Relaxed structures: GaAs0.9375P0.0625/In0.125Al0.875P on GaAs(001)

Each layer is strained to the substrate's lattice, and an alloy is one quasirandom cell.

A superlattice of the two layers (Al20As23Ga24In4P25), relaxed in r2SCAN:
96
Lattice="7.9917 0 0 0 7.9917 0 0 0 32.9829" pbc="T T T"
Ga 0.02 4.012 0.7
Ga 3.976 4.013 0.749
Ga 0.02 7.973 0.693
Ga 3.977 7.97 0.709
As 6.006 3.995 2.108
As 1.993 7.971 2.135
As 6 7.991 2.093
As 1.985 4.014 2.152
Ga 1.99 1.994 3.528
Ga 6.002 1.995 3.515
Ga 5.999 5.996 3.512
Ga 1.993 5.997 3.558
As 3.999 1.997 4.923
As 7.988 1.996 4.949
As 4.007 5.995 4.933
As 7.981 5.996 4.943
Ga 4 0.002 6.337
Ga 4 3.994 6.337
Ga 7.988 4.004 6.356
Ga 7.988 7.984 6.355
As 2.005 7.984 7.749
As 2.006 4.005 7.754
As 5.986 4.004 7.759
As 5.987 7.985 7.754
Ga 1.998 1.995 9.144
Ga 5.994 1.995 9.145
Ga 2.042 5.998 9.18
Ga 5.95 5.998 9.181
As 3.998 1.989 10.538
P 3.996 6.003 10.538
As 7.989 1.996 10.552
As 7.991 5.996 10.554
Ga 3.999 4.04 11.876
Ga 3.998 7.947 11.918
Ga 7.988 0.001 11.966
Ga 7.987 3.996 11.958
As 2.011 0.001 13.347
As 2.03 3.994 13.309
As 5.96 4.003 13.327
As 5.979 7.986 13.363
Ga 2.035 2.014 14.747
Ga 2.019 5.977 14.719
Ga 5.955 2.014 14.754
Ga 5.967 5.979 14.763
As 0.002 2.099 16.105
As 0.019 5.895 16.087
As 3.992 1.998 16.227
As 3.969 5.994 16.186
Al 0.022 4.012 17.611
Al 3.976 4.016 17.62
In 0.026 7.981 17.596
Al 3.973 7.972 17.626
P 5.997 4.1 18.885
P 1.997 3.997 18.983
P 5.902 7.89 18.968
P 2.091 0.002 19.066
Al 2.013 2.012 20.345
In 5.981 2.016 20.331
Al 2.011 5.981 20.343
Al 5.982 5.979 20.335
P 0.095 1.998 21.736
P 0 5.993 21.654
P 3.997 5.981 21.675
P 3.9 2.006 21.76
Al 0.015 4.01 23.007
Al 3.983 4.01 23.01
Al 0.014 7.977 23.01
Al 3.982 7.975 23.014
P 5.995 0 24.32
P 2.009 4.007 24.32
P 5.984 3.995 24.297
P 1.997 7.982 24.343
Al 2.013 2.013 25.635
Al 5.979 2.012 25.632
Al 2.011 5.981 25.63
Al 5.978 5.98 25.626
P 0 2.093 26.907
P 0.008 5.898 26.882
P 3.996 1.997 26.988
P 3.984 5.995 26.962
Al 0.016 4.011 28.298
Al 3.983 4.011 28.298
In 0.021 7.978 28.312
Al 3.98 7.976 28.305
P 5.994 4.095 29.573
P 2.002 3.997 29.658
P 5.892 7.893 29.67
P 2.104 0.001 29.755
Al 2.02 2.019 31.025
In 5.974 2.022 31.027
Al 2.018 5.974 31.021
Al 5.976 5.971 31.021
P 0.003 5.989 32.318
P 0.1 2 32.405
P 3.994 5.969 32.363
P 3.895 2.017 32.452
